Relaxed point defects in Sc3In2Te6 (C2/m)

Each is one defect in a periodic cell, named by the atoms that it adds and removes. Nearby atoms may have rearranged, and its site needn't be the most stable one. Unless it was free, the lattice is the bulk crystal's, which may come from another functional.

One interstitial P atom (In12PSc18Te36), relaxed in r2SCAN+rVV10 with the lattice free:
67
Lattice="0 12.4856 0 10.8441 -18.7284 -0.0067 -20.4378 56.1852 -15.1839" pbc="T T T"
Sc -13.241 47.834 -15.16
Sc -13.241 52.05 -15.16
Sc -9.578 41.586 -15.129
Sc -13.197 43.699 -15.125
Sc -9.578 45.812 -15.129
Sc -9.597 37.456 -15.05
Sc -16.798 54.079 -15.047
Sc -16.798 58.29 -15.047
Te -11.997 41.58 -13.476
Te -8.346 43.699 -13.518
Te -11.997 45.818 -13.476
Te -12.035 49.942 -13.504
Te -8.395 35.34 -13.382
Te -8.395 39.573 -13.382
Te -15.603 47.909 -13.446
Te -15.603 51.975 -13.446
Te -15.536 56.185 -13.374
In -7.189 29.18 -11.325
In -7.189 33.247 -11.325
In -10.817 35.379 -11.342
In -10.817 39.534 -11.342
In -14.392 41.614 -11.346
In -14.392 45.785 -11.346
Te -5.984 27.049 -9.303
Te -9.618 33.293 -9.251
Te -5.984 35.378 -9.303
Te -9.618 41.62 -9.251
Te -2.366 20.81 -9.22
Te -2.385 24.971 -9.25
Te -2.366 29.132 -9.22
Te -5.993 31.214 -9.207
Te -9.686 37.456 -9.173
Sc -1.188 14.565 -7.563
Sc -4.795 20.873 -7.573
Sc -1.188 22.891 -7.563
Sc -4.784 24.971 -7.59
Sc -8.38 27.071 -7.613
Sc -4.795 29.069 -7.573
Sc -8.405 31.214 -7.571
Sc -8.38 35.356 -7.613
Sc -1.241 18.728 -7.537
Te 0.024 12.485 -5.899
Te -3.585 14.547 -5.887
Te -3.634 18.728 -5.917
Te -7.2 20.856 -5.935
Te -3.584 22.909 -5.887
Te -7.187 24.971 -5.949
Te -7.2 29.086 -5.935
Te 0.062 8.35 -5.839
Te 0.062 16.62 -5.839
In 4.845 4.175 -3.799
In 4.845 8.31 -3.799
In 1.001 10.213 -3.756
In 1.001 14.757 -3.756
In -2.478 16.706 -3.748
In -2.478 20.75 -3.748
Te 2.754 0 -3.181
Te 2.4 4.081 -1.673
Te 2.4 8.403 -1.673
Te -1.127 10.434 -1.675
Te -1.127 14.537 -1.675
Te 6.023 -6.243 -1.641
Te 5.995 -2.066 -1.626
Te 5.995 2.065 -1.626
Te -1.197 6.242 -1.572
P 2.414 0 -0.813
Sc 3.617 -6.243 -0.002
